Relaxed structures from a DFT study of these cases:
- the etch reaction AlF3(s) + 2 Hhfac(g) → AlF(hfac)2(g) + 2 HF(g) of bulk AlF3 (R-3c)
- the added Al atom (originally bonded to 5 F) carrying 1 hfac (the surface has 1 F fewer) on α-AlF3(01-12) with one added AlF3 unit
- the reaction Al(hfac)* + F* + Hhfac(g) → Al(hfac)2* + HF(g) at the added Al atom (originally bonded to 5 F) on α-AlF3(01-12) with one added AlF3 unit
- the reaction Al(hfac)2* + F* → AlF(hfac)2(g) at the added Al atom (originally bonded to 5 F) on α-AlF3(01-12) with one added AlF3 unit
- the reaction Al* + 3 F* → AlF3(g) at the added Al atom (originally bonded to 5 F) on α-AlF3(01-12) with one added AlF3 unit
- the reaction Al* + 3 F* + 2 Hhfac(g) → AlF(hfac)2(g) + 2 HF(g) at the added Al atom (originally bonded to 5 F) on α-AlF3(01-12) with one added AlF3 unit
- the added Al atom (originally bonded to 5 F) carrying 2 hfac (the surface has 2 F fewer) on α-AlF3(01-12) with one added AlF3 unit

They can include metastable forms and reference structures, such as a clean host or a free molecule. Learned potentials proposed many of the starting structures, and made any amorphous part.

A slab (Al49C10F157H2O4), relaxed in r2SCAN+rVV10 with the first 56 atoms held:
222
Lattice="13.872 0 0 0.5614 13.8607 0 0 0 32.5" pbc="T T F"
F 6.68 0.451 6
F 13.616 0.451 6.001
F 3.353 3.916 6
F 10.285 3.914 6.001
F 6.958 7.379 6.001
F 13.898 7.383 6
F 3.633 10.847 6
F 10.57 10.849 6.001
F 1.965 0.369 7.363
F 8.901 0.369 7.363
F 3.991 1.794 7.396
F 10.927 1.794 7.397
F 5.574 3.834 7.363
F 12.509 3.834 7.362
F 0.663 5.26 7.395
F 7.6 5.259 7.396
F 2.246 7.3 7.363
F 9.181 7.299 7.362
F 4.272 8.725 7.396
F 11.207 8.725 7.395
F 5.854 10.765 7.363
F 12.791 10.765 7.363
F 0.944 12.19 7.396
F 7.88 12.19 7.396
Al 0.153 0.141 7.579
Al 7.089 0.141 7.579
Al 3.762 3.606 7.579
Al 10.697 3.606 7.58
Al 0.434 7.072 7.579
Al 7.37 7.071 7.579
Al 4.042 10.536 7.579
Al 10.978 10.537 7.579
Al 3.605 0.18 7.966
Al 10.541 0.18 7.967
Al 0.277 3.646 7.966
Al 7.214 3.645 7.967
Al 3.886 7.111 7.966
Al 10.822 7.111 7.965
Al 0.559 10.576 7.966
Al 7.494 10.576 7.966
F 6.93 1.913 8.076
F 13.866 1.913 8.076
F 2.002 3.298 8.083
F 8.938 3.297 8.086
F 3.603 5.378 8.076
F 10.539 5.378 8.075
F 5.611 6.763 8.085
F 12.546 6.763 8.082
F 7.211 8.843 8.075
F 14.147 8.843 8.077
F 2.283 10.227 8.084
F 9.219 10.228 8.083
F 3.883 12.308 8.076
F 10.819 12.308 8.077
F 5.891 13.693 8.084
F 12.827 13.693 8.084
F 11.076 3.342 9.42
F 0.801 6.809 9.432
F 7.753 6.807 9.422
F 4.417 10.257 9.422
F 11.353 10.273 9.423
F 1.074 13.749 9.449
F 8.044 13.728 9.416
F 4.117 3.358 9.468
F 3.271 0.618 9.596
F 10.24 0.61 9.618
F 6.915 4.071 9.618
F 13.853 4.069 9.613
F 3.571 7.516 9.617
F 10.509 7.544 9.613
F 7.181 11.002 9.615
F 14.113 10.997 9.614
F 5.468 0.592 10.824
F 4.556 12.391 10.833
F 12.397 0.608 10.932
F 0.67 2.011 10.914
F 7.627 2.013 10.875
F 9.075 4.078 10.883
F 4.279 5.467 10.94
F 11.21 5.493 10.878
F 5.738 7.526 10.864
F 12.668 7.539 10.899
F 0.937 8.943 10.888
F 7.885 8.952 10.887
F 2.409 10.988 10.887
F 9.341 11.003 10.881
F 11.49 12.419 10.882
F 2.137 4.056 10.963
Al 7.213 0.282 11.125
Al 10.818 3.749 11.133
Al 7.483 7.207 11.136
Al 4.159 10.66 11.143
Al 11.094 10.681 11.135
Al 0.279 0.274 11.2
Al 3.894 3.728 11.244
Al 0.551 7.206 11.161
Al 3.75 0.263 11.284
Al 0.412 3.745 11.336
Al 4.023 7.199 11.349
Al 10.953 7.222 11.346
Al 0.69 10.673 11.342
Al 10.679 0.289 11.355
Al 7.362 3.744 11.357
Al 7.629 10.681 11.35
F 3.506 2.001 11.622
F 10.42 2.054 11.62
F 5.631 3.388 11.614
F 12.527 3.422 11.589
F 7.106 5.51 11.62
F 14.022 5.506 11.607
F 2.269 6.882 11.614
F 9.201 6.895 11.61
F 3.772 8.966 11.604
F 10.699 8.986 11.615
F 5.881 10.35 11.612
F 12.804 10.356 11.612
F 7.38 12.446 11.613
F 14.31 12.428 11.618
F 2.571 13.786 11.598
F 9.485 13.818 11.613
F 6.89 0.747 12.87
F 10.56 4.229 12.882
F 14.124 7.64 12.906
F 7.18 7.688 12.874
F 3.879 11.11 12.894
F 10.779 11.153 12.877
F 13.885 0.706 12.954
F 3.659 4.117 12.99
F 4.79 13.764 12.963
F 11.042 0.006 13.077
F 0.706 3.48 13.063
F 7.799 3.467 13.065
F 4.445 6.97 13.055
F 11.314 6.961 13.073
F 1.068 10.379 13.051
F 8.012 10.427 13.082
F 2.181 0.681 14.245
F 4.322 2.065 14.264
F 1.228 12.498 14.311
F 9.052 0.657 14.44
F 11.216 2.161 14.386
F 5.801 4.152 14.351
F 0.914 5.595 14.418
F 7.916 5.634 14.399
F 2.396 7.623 14.359
F 4.56 9.065 14.426
F 11.471 9.103 14.434
F 6.004 11.062 14.449
F 12.923 11.077 14.447
F 8.143 12.563 14.443
Al 7.309 0.445 14.517
Al 10.903 3.89 14.534
Al 7.578 7.356 14.52
F 9.322 7.618 14.455
Al 11.182 10.84 14.523
F 12.658 4.123 14.639
Al 0.667 7.359 14.585
Al 4.267 10.795 14.568
Al 0.44 0.376 14.666
Al 3.915 0.396 14.667
Al 0.578 3.844 14.841
Al 4.083 3.817 14.784
Al 10.835 0.415 14.9
Al 7.484 3.89 14.905
Al 4.15 7.308 14.869
Al 11.082 7.349 14.902
Al 0.826 10.816 14.862
Al 7.761 10.807 14.92
F 2.296 3.509 15.01
F 3.784 5.572 15.045
F 4.101 12.508 15.045
F 5.664 0.096 15.103
F 12.605 0.078 15.077
F 0.217 2.108 15.128
F 7.169 2.074 15.144
F 9.295 3.542 15.102
F 10.75 5.546 15.123
F 5.964 7.016 15.107
F 12.866 7.02 15.058
F 0.466 9.047 15.076
F 7.437 9.008 15.136
F 2.62 10.486 15.084
F 9.558 10.503 15.108
F 11.041 12.477 15.152
F 1.02 0.051 16.373
F 3.525 0.805 16.358
F 4.361 3.44 16.418
F 10.566 0.857 16.489
F 7.294 4.326 16.501
F 3.852 7.685 16.476
F 10.849 7.735 16.511
F 0.619 11.209 16.487
F 7.492 11.214 16.519
O 0.419 4.375 16.618
F 1.129 7.156 16.576
F 4.644 10.373 16.816
C 1.127 4.958 17.487
Al 2.261 0.418 17.551
O 1.849 2.197 17.665
C 0.735 6.423 17.72
F 13.31 6.577 17.838
O 3.733 12.707 17.76
C 4.294 10.473 18.148
C 2.167 4.457 18.244
C 2.492 3.103 18.25
C 3.343 11.654 18.345
F 3.762 9.331 18.527
F 1.355 7.011 18.723
F 5.42 10.684 18.813
F 3.809 1.276 18.938
H 2.737 5.128 18.869
O 1.197 0.006 18.995
F 4.739 3.245 19.112
C 3.597 2.622 19.205
C 2.23 11.548 19.162
C 1.519 12.707 19.452
H 1.942 10.602 19.588
F 13.122 13.149 19.873
C 14.223 12.67 20.443
F 3.158 2.683 20.465
F 13.978 11.43 20.876
F 0.648 13.433 21.505

A slab (Al49C10F157H2O4), relaxed in r2SCAN+rVV10 with the first 56 atoms held:
222
Lattice="13.872 0 0 0.5614 13.8607 0 0 0 32.5" pbc="T T F"
F 6.68 0.451 6
F 13.616 0.451 6.001
F 3.353 3.916 6
F 10.285 3.914 6.001
F 6.958 7.379 6.001
F 13.898 7.383 6
F 3.633 10.847 6
F 10.57 10.849 6.001
F 1.965 0.369 7.363
F 8.901 0.369 7.363
F 3.991 1.794 7.396
F 10.927 1.794 7.397
F 5.574 3.834 7.363
F 12.509 3.834 7.362
F 0.663 5.26 7.395
F 7.6 5.259 7.396
F 2.246 7.3 7.363
F 9.181 7.299 7.362
F 4.272 8.725 7.396
F 11.207 8.725 7.395
F 5.854 10.765 7.363
F 12.791 10.765 7.363
F 0.944 12.19 7.396
F 7.88 12.19 7.396
Al 0.153 0.141 7.579
Al 7.089 0.141 7.579
Al 3.762 3.606 7.579
Al 10.697 3.606 7.58
Al 0.434 7.072 7.579
Al 7.37 7.071 7.579
Al 4.042 10.536 7.579
Al 10.978 10.537 7.579
Al 3.605 0.18 7.966
Al 10.541 0.18 7.967
Al 0.277 3.646 7.966
Al 7.214 3.645 7.967
Al 3.886 7.111 7.966
Al 10.822 7.111 7.965
Al 0.559 10.576 7.966
Al 7.494 10.576 7.966
F 6.93 1.913 8.076
F 13.866 1.913 8.076
F 2.002 3.298 8.083
F 8.938 3.297 8.086
F 3.603 5.378 8.076
F 10.539 5.378 8.075
F 5.611 6.763 8.085
F 12.546 6.763 8.082
F 7.211 8.843 8.075
F 14.147 8.843 8.077
F 2.283 10.227 8.084
F 9.219 10.228 8.083
F 3.883 12.308 8.076
F 10.819 12.308 8.077
F 5.891 13.693 8.084
F 12.827 13.693 8.084
F 11.077 3.342 9.419
F 0.801 6.811 9.433
F 7.753 6.806 9.421
F 4.416 10.256 9.421
F 11.351 10.273 9.423
F 8.043 13.727 9.416
F 4.118 3.358 9.468
F 1.073 13.751 9.451
F 3.271 0.615 9.597
F 10.24 0.61 9.618
F 6.915 4.07 9.617
F 13.853 4.07 9.613
F 3.574 7.513 9.618
F 10.512 7.544 9.613
F 7.18 11.001 9.615
F 14.112 11 9.612
F 5.466 0.589 10.827
F 4.554 12.389 10.835
F 12.396 0.611 10.934
F 0.67 2.013 10.916
F 7.626 2.011 10.874
F 9.076 4.077 10.88
F 4.281 5.466 10.945
F 11.213 5.493 10.878
F 5.74 7.524 10.867
F 12.671 7.542 10.906
F 0.938 8.945 10.888
F 7.887 8.951 10.885
F 2.407 10.989 10.889
F 9.339 11.002 10.881
F 11.488 12.42 10.883
F 2.138 4.057 10.96
Al 7.211 0.28 11.126
Al 10.819 3.75 11.133
Al 7.486 7.205 11.136
Al 4.158 10.658 11.142
Al 11.091 10.681 11.135
Al 0.277 0.277 11.203
Al 3.895 3.725 11.243
Al 0.555 7.208 11.164
Al 3.747 0.261 11.287
Al 0.413 3.748 11.336
Al 10.955 7.222 11.347
Al 0.686 10.677 11.338
Al 10.678 0.29 11.355
Al 7.363 3.742 11.355
Al 4.025 7.197 11.352
Al 7.627 10.678 11.351
F 3.506 1.998 11.621
F 10.419 2.055 11.619
F 5.632 3.385 11.612
F 12.528 3.423 11.59
F 7.108 5.508 11.62
F 14.023 5.508 11.607
F 2.272 6.882 11.615
F 9.204 6.892 11.609
F 3.771 8.964 11.603
F 10.697 8.986 11.615
F 5.881 10.346 11.609
F 12.8 10.357 11.608
F 7.379 12.444 11.613
F 14.307 12.432 11.617
F 2.569 13.787 11.601
F 9.484 13.818 11.613
F 6.886 0.743 12.871
F 10.557 4.229 12.88
F 14.143 7.644 12.912
F 7.187 7.687 12.872
F 3.885 11.099 12.892
F 10.774 11.152 12.877
F 13.887 0.71 12.958
F 3.66 4.106 12.989
F 1.053 10.389 13.047
F 4.779 13.76 12.968
F 11.04 0.007 13.077
F 0.711 3.488 13.062
F 7.801 3.458 13.062
F 4.439 6.977 13.062
F 11.318 6.962 13.073
F 8.004 10.425 13.084
F 2.176 0.68 14.272
F 4.315 2.051 14.275
F 5.802 4.14 14.347
F 1.222 12.511 14.321
F 9.047 0.655 14.433
F 11.216 2.163 14.388
F 0.924 5.604 14.422
F 7.93 5.626 14.385
F 2.407 7.63 14.411
F 11.47 9.106 14.436
F 12.913 11.087 14.449
F 8.139 12.557 14.448
Al 7.305 0.439 14.518
Al 10.903 3.892 14.533
Al 7.589 7.348 14.516
F 9.33 7.618 14.454
F 4.558 9.056 14.466
Al 11.174 10.841 14.524
F 5.994 11.049 14.465
F 12.658 4.133 14.624
Al 0.673 7.366 14.596
Al 4.257 10.785 14.569
Al 0.43 0.387 14.677
Al 3.911 0.381 14.678
Al 4.083 3.806 14.782
Al 0.578 3.854 14.841
Al 10.827 0.417 14.899
Al 7.487 3.886 14.9
Al 4.167 7.29 14.887
Al 11.087 7.348 14.902
Al 0.813 10.824 14.853
Al 7.754 10.799 14.927
F 2.294 3.508 15.009
F 3.785 5.558 15.036
F 2.599 10.48 15.045
F 4.094 12.495 15.044
F 5.661 0.087 15.103
F 12.595 0.082 15.079
F 0.203 2.121 15.123
F 7.168 2.07 15.145
F 9.296 3.538 15.101
F 10.75 5.547 15.124
F 5.98 6.992 15.091
F 12.869 7.019 15.055
F 7.439 8.998 15.136
F 0.453 9.056 15.072
F 9.553 10.499 15.111
F 11.031 12.479 15.152
F 0.981 0.092 16.402
F 3.539 0.756 16.382
F 4.366 3.429 16.417
F 10.553 0.858 16.488
F 7.295 4.332 16.493
F 3.934 7.618 16.516
F 10.858 7.731 16.513
F 0.627 11.219 16.482
F 7.477 11.207 16.523
O 0.409 4.393 16.612
F 1.11 7.189 16.595
F 4.422 10.405 16.891
C 1.12 4.985 17.475
Al 2.241 0.464 17.565
O 1.885 2.256 17.595
C 0.7 6.436 17.726
F 2.631 9.442 17.734
O 3.531 12.655 17.75
F 13.272 6.575 17.819
C 3.6 10.299 17.985
C 2.52 3.152 18.201
C 2.184 4.503 18.21
C 3.002 11.668 18.334
F 1.294 7.018 18.747
H 2.744 5.177 18.839
F 3.819 1.311 18.899
F 4.354 9.839 18.978
O 1.231 0.221 19.08
F 4.757 3.276 19.097
C 3.61 2.66 19.169
C 1.97 11.727 19.261
C 1.454 12.968 19.596
H 1.58 10.828 19.711
F 13.135 13.6 20.155
F 3.153 2.716 20.423
C 14.253 13.1 20.68
F 13.97 11.922 21.244
F 0.249 0.072 21.636

A slab (Al49C10F157H2O4), relaxed in r2SCAN+rVV10 with the first 56 atoms held:
222
Lattice="13.872 0 0 0.5614 13.8607 0 0 0 32.5" pbc="T T F"
F 6.68 0.451 6
F 13.616 0.451 6.001
F 3.353 3.916 6
F 10.285 3.914 6.001
F 6.958 7.379 6.001
F 13.898 7.383 6
F 3.633 10.847 6
F 10.57 10.849 6.001
F 1.965 0.369 7.363
F 8.901 0.369 7.363
F 3.991 1.794 7.396
F 10.927 1.794 7.397
F 5.574 3.834 7.363
F 12.509 3.834 7.362
F 0.663 5.26 7.395
F 7.6 5.259 7.396
F 2.246 7.3 7.363
F 9.181 7.299 7.362
F 4.272 8.725 7.396
F 11.207 8.725 7.395
F 5.854 10.765 7.363
F 12.791 10.765 7.363
F 0.944 12.19 7.396
F 7.88 12.19 7.396
Al 0.153 0.141 7.579
Al 7.089 0.141 7.579
Al 3.762 3.606 7.579
Al 10.697 3.606 7.58
Al 0.434 7.072 7.579
Al 7.37 7.071 7.579
Al 4.042 10.536 7.579
Al 10.978 10.537 7.579
Al 3.605 0.18 7.966
Al 10.541 0.18 7.967
Al 0.277 3.646 7.966
Al 7.214 3.645 7.967
Al 3.886 7.111 7.966
Al 10.822 7.111 7.965
Al 0.559 10.576 7.966
Al 7.494 10.576 7.966
F 6.93 1.913 8.076
F 13.866 1.913 8.076
F 2.002 3.298 8.083
F 8.938 3.297 8.086
F 3.603 5.378 8.076
F 10.539 5.378 8.075
F 5.611 6.763 8.085
F 12.546 6.763 8.082
F 7.211 8.843 8.075
F 14.147 8.843 8.077
F 2.283 10.227 8.084
F 9.219 10.228 8.083
F 3.883 12.308 8.076
F 10.819 12.308 8.077
F 5.891 13.693 8.084
F 12.827 13.693 8.084
F 4.143 3.332 9.418
F 11.074 3.343 9.424
F 0.81 6.802 9.417
F 7.749 6.803 9.422
F 4.413 10.273 9.438
F 11.354 10.273 9.423
F 8.04 13.734 9.419
F 1.076 13.758 9.462
F 3.288 0.609 9.607
F 10.248 0.604 9.622
F 6.895 4.072 9.614
F 13.831 4.057 9.614
F 3.569 7.53 9.614
F 10.505 7.535 9.614
F 7.184 11.003 9.614
F 14.125 10.996 9.616
F 5.467 0.601 10.843
F 12.401 0.607 10.948
F 0.667 2.013 10.941
F 7.604 2.019 10.884
F 2.129 4.058 10.863
F 9.059 4.069 10.87
F 4.272 5.471 10.874
F 11.206 5.487 10.886
F 5.736 7.52 10.874
F 12.667 7.534 10.878
F 0.947 8.94 10.871
F 7.891 8.946 10.877
F 2.417 10.985 10.91
F 9.346 11 10.873
F 4.572 12.402 10.891
F 11.493 12.417 10.894
Al 7.213 0.277 11.132
Al 3.877 3.734 11.13
Al 10.811 3.746 11.139
Al 0.549 7.209 11.132
Al 7.488 7.21 11.136
Al 11.097 10.677 11.141
Al 0.282 0.27 11.226
Al 4.166 10.663 11.176
Al 3.753 0.273 11.316
Al 0.41 3.748 11.343
Al 7.349 3.749 11.346
Al 4.02 7.201 11.343
Al 7.636 10.676 11.349
Al 10.685 0.286 11.366
Al 10.956 7.217 11.352
Al 0.696 10.669 11.352
F 3.505 2.034 11.609
F 10.418 2.052 11.617
F 5.597 3.42 11.609
F 12.525 3.433 11.615
F 7.1 5.511 11.617
F 14.028 5.515 11.592
F 2.266 6.878 11.607
F 9.202 6.888 11.616
F 3.778 8.955 11.619
F 10.701 8.978 11.614
F 5.893 10.336 11.61
F 12.807 10.343 11.603
F 7.384 12.442 11.616
F 14.316 12.419 11.623
F 2.583 13.796 11.613
F 9.485 13.823 11.613
F 6.893 0.748 12.876
F 3.571 4.178 12.874
F 10.481 4.216 12.872
F 7.179 7.683 12.874
F 14.112 7.661 12.872
F 3.895 11.102 12.92
F 10.78 11.137 12.88
F 4.234 0.032 13.022
F 0.035 0.666 12.974
F 11.037 0.019 13.09
F 0.817 3.545 13.052
F 7.734 3.478 13.07
F 4.409 6.887 13.055
F 11.337 6.951 13.077
F 1.057 10.36 13.062
F 8.045 10.407 13.067
F 2.202 0.702 14.285
F 4.553 9.023 14.323
F 11.198 2.168 14.438
F 5.713 4.107 14.402
F 12.639 4.163 14.372
F 7.871 5.618 14.41
F 2.394 7.569 14.415
F 9.325 7.58 14.435
F 11.461 9.085 14.436
F 6.027 11.035 14.368
F 12.928 11.037 14.413
F 1.247 12.503 14.368
F 8.138 12.557 14.419
Al 7.314 0.431 14.521
F 9.05 0.649 14.452
F 4.28 2.151 14.538
Al 3.967 3.898 14.529
Al 10.905 3.897 14.516
F 0.933 5.628 14.467
Al 0.647 7.365 14.524
Al 7.585 7.358 14.52
Al 11.19 10.827 14.531
Al 4.287 10.758 14.615
Al 0.453 0.382 14.729
Al 3.887 0.377 14.778
Al 10.842 0.406 14.93
Al 0.521 3.874 14.87
Al 7.48 3.877 14.902
Al 4.164 7.326 14.877
Al 11.092 7.336 14.919
Al 0.829 10.81 14.89
Al 7.759 10.804 14.902
F 0.202 2.128 15.014
F 4.126 12.49 15.047
F 5.668 0.116 15.127
F 12.602 0.082 15.096
F 7.165 2.073 15.13
F 2.334 3.572 15.076
F 9.275 3.57 15.099
F 3.85 5.535 15.126
F 10.768 5.537 15.138
F 5.965 7.016 15.091
F 12.888 7.03 15.096
F 0.512 8.994 15.136
F 7.452 9.002 15.14
F 2.61 10.459 15.053
F 9.555 10.506 15.111
F 11.055 12.464 15.149
F 1.017 0.227 16.422
F 3.542 0.682 16.48
F 10.531 0.826 16.514
F 0.186 4.227 16.478
F 7.17 4.283 16.487
F 3.901 7.734 16.473
F 10.812 7.732 16.512
F 4.744 10.392 16.488
F 0.533 11.185 16.486
F 7.449 11.241 16.489
F 2.596 4.956 17.531
O 2.121 2.364 17.738
Al 2.21 0.501 17.775
F 2.996 9.911 17.772
C 4.174 10.447 17.837
O 3.101 12.519 17.781
C 4.133 11.931 18.203
C 1.466 3.1 18.527
F 4.998 9.726 18.547
C 1.943 4.557 18.621
F 0.949 5.407 18.87
C 5.181 12.471 18.931
O 0.847 0.372 19
O 3.566 0.72 19.079
H 6.03 11.868 19.207
C 0.471 2.679 19.406
C 5.073 13.796 19.352
C 0.227 1.324 19.566
F 6.148 1.596 19.614
F 2.807 4.621 19.655
F 12.107 0.117 19.881
H 13.794 3.402 19.987
C 5.599 0.552 20.242
C 13.013 0.846 20.534
F 7.127 13.537 20.53
F 12.384 1.867 21.128
F 5.061 0.981 21.388
F 13.561 0.082 21.489

A slab (Al49C10F157H2O4), relaxed in r2SCAN+rVV10 with the first 56 atoms held:
222
Lattice="13.872 0 0 0.5614 13.8607 0 0 0 32.5" pbc="T T F"
F 6.68 0.451 6
F 13.616 0.451 6.001
F 3.353 3.916 6
F 10.285 3.914 6.001
F 6.958 7.379 6.001
F 13.898 7.383 6
F 3.633 10.847 6
F 10.57 10.849 6.001
F 1.965 0.369 7.363
F 8.901 0.369 7.363
F 3.991 1.794 7.396
F 10.927 1.794 7.397
F 5.574 3.834 7.363
F 12.509 3.834 7.362
F 0.663 5.26 7.395
F 7.6 5.259 7.396
F 2.246 7.3 7.363
F 9.181 7.299 7.362
F 4.272 8.725 7.396
F 11.207 8.725 7.395
F 5.854 10.765 7.363
F 12.791 10.765 7.363
F 0.944 12.19 7.396
F 7.88 12.19 7.396
Al 0.153 0.141 7.579
Al 7.089 0.141 7.579
Al 3.762 3.606 7.579
Al 10.697 3.606 7.58
Al 0.434 7.072 7.579
Al 7.37 7.071 7.579
Al 4.042 10.536 7.579
Al 10.978 10.537 7.579
Al 3.605 0.18 7.966
Al 10.541 0.18 7.967
Al 0.277 3.646 7.966
Al 7.214 3.645 7.967
Al 3.886 7.111 7.966
Al 10.822 7.111 7.965
Al 0.559 10.576 7.966
Al 7.494 10.576 7.966
F 6.93 1.913 8.076
F 13.866 1.913 8.076
F 2.002 3.298 8.083
F 8.938 3.297 8.086
F 3.603 5.378 8.076
F 10.539 5.378 8.075
F 5.611 6.763 8.085
F 12.546 6.763 8.082
F 7.211 8.843 8.075
F 14.147 8.843 8.077
F 2.283 10.227 8.084
F 9.219 10.228 8.083
F 3.883 12.308 8.076
F 10.819 12.308 8.077
F 5.891 13.693 8.084
F 12.827 13.693 8.084
F 11.081 3.343 9.421
F 0.807 6.798 9.417
F 7.755 6.808 9.422
F 4.408 10.267 9.434
F 11.353 10.273 9.424
F 8.043 13.732 9.418
F 4.121 3.36 9.465
F 1.069 13.75 9.455
F 3.279 0.608 9.601
F 10.245 0.611 9.62
F 6.915 4.072 9.617
F 13.833 4.083 9.601
F 3.562 7.515 9.615
F 10.503 7.54 9.613
F 7.183 11.002 9.615
F 14.122 10.994 9.618
F 5.467 0.598 10.831
F 12.397 0.607 10.94
F 0.666 2.013 10.912
F 7.625 2.018 10.874
F 2.133 4.063 10.928
F 9.079 4.082 10.883
F 4.269 5.469 10.94
F 11.214 5.492 10.881
F 5.736 7.525 10.854
F 12.665 7.533 10.872
F 0.936 8.938 10.881
F 7.89 8.952 10.884
F 2.407 10.986 10.916
F 9.345 11.003 10.881
F 4.559 12.392 10.859
F 11.492 12.419 10.888
Al 7.21 0.285 11.131
Al 10.82 3.749 11.133
Al 0.547 7.205 11.127
Al 7.482 7.211 11.136
Al 11.094 10.681 11.138
Al 0.278 0.268 11.213
Al 3.891 3.728 11.24
Al 4.162 10.663 11.171
Al 3.751 0.265 11.303
Al 0.413 3.747 11.297
Al 4.021 7.203 11.343
Al 10.95 7.221 11.346
Al 10.678 0.289 11.359
Al 7.361 3.747 11.355
Al 0.691 10.668 11.355
Al 7.63 10.682 11.352
F 3.495 2.008 11.612
F 10.426 2.058 11.62
F 5.626 3.396 11.617
F 12.537 3.426 11.593
F 7.106 5.513 11.615
F 14.024 5.508 11.599
F 2.256 6.887 11.611
F 9.202 6.894 11.617
F 3.767 8.963 11.602
F 10.702 8.982 11.616
F 5.887 10.343 11.615
F 12.804 10.347 11.609
F 7.382 12.447 11.613
F 14.307 12.419 11.631
F 2.569 13.786 11.597
F 9.486 13.823 11.612
F 6.896 0.755 12.875
F 10.584 4.232 12.885
F 14.073 7.63 12.875
F 7.168 7.696 12.87
F 3.886 11.094 12.924
F 10.788 11.145 12.882
F 13.887 0.699 12.963
F 0.746 3.52 13.029
F 3.619 4.113 12.987
F 4.44 6.971 13.044
F 4.791 13.798 12.982
F 11.033 0.012 13.082
F 7.814 3.47 13.055
F 11.336 6.964 13.076
F 1.046 10.328 13.069
F 8.027 10.428 13.077
F 2.171 0.69 14.214
F 4.295 2.09 14.268
F 5.808 4.169 14.3
F 2.354 7.576 14.329
F 1.217 12.474 14.295
F 11.233 2.169 14.384
F 7.91 5.648 14.369
F 9.319 7.617 14.436
F 4.535 9.058 14.399
F 12.925 11.032 14.448
F 6.012 11.056 14.422
F 8.13 12.576 14.434
Al 7.298 0.458 14.531
F 9.049 0.659 14.463
Al 10.902 3.885 14.539
Al 0.634 7.377 14.518
Al 7.568 7.366 14.519
F 11.462 9.093 14.45
Al 11.181 10.837 14.533
F 0.879 5.598 14.61
Al 4.276 10.798 14.625
Al 0.459 0.347 14.692
Al 3.89 0.42 14.711
F 12.683 4.13 14.684
Al 0.586 3.805 14.759
Al 4.102 3.835 14.779
Al 10.84 0.413 14.909
Al 7.48 3.907 14.891
Al 4.139 7.318 14.855
Al 11.066 7.351 14.909
Al 0.828 10.806 14.883
Al 7.756 10.819 14.913
F 3.788 5.585 15.005
F 4.105 12.526 15.03
F 5.654 0.131 15.125
F 12.609 0.078 15.073
F 0.212 2.116 15.093
F 7.168 2.1 15.137
F 2.271 3.553 15.086
F 9.295 3.55 15.096
F 10.77 5.543 15.114
F 5.952 7.034 15.115
F 12.877 7.044 15.107
F 7.443 9.015 15.135
F 2.608 10.488 15.097
F 9.557 10.512 15.108
F 0.512 8.996 15.166
F 11.057 12.475 15.156
F 1.046 0.044 16.353
F 3.453 0.873 16.364
F 4.416 3.505 16.397
F 3.752 7.701 16.438
F 10.581 0.878 16.49
F 7.303 4.381 16.475
F 10.812 7.704 16.518
F 0.57 11.208 16.492
F 7.489 11.232 16.507
F 0.32 4.213 16.717
F 4.697 10.379 16.653
F 1.98 5.488 17.385
O 3.661 12.655 17.639
Al 2.248 0.439 17.675
O 1.504 2.155 17.661
C 1.23 4.489 17.793
C 4.411 10.498 18.041
C 2.004 3.212 18.134
C 3.363 11.59 18.242
F 4.038 9.316 18.461
F 5.554 10.837 18.598
F 0.449 4.887 18.774
O 1.572 13.648 18.908
O 3.476 1.002 18.977
C 3.106 3.336 18.956
C 2.273 11.385 19.067
C 3.78 2.174 19.325
H 3.468 4.305 19.26
C 1.426 12.465 19.321
H 2.069 10.416 19.491
F 12.963 12.615 19.534
F 6.068 1.74 19.634
C 5.003 2.254 20.246
C 14.06 12.273 20.205
F 5.279 3.512 20.602
F 13.931 11.006 20.617
F 14.157 13.055 21.289
F 4.771 1.546 21.36
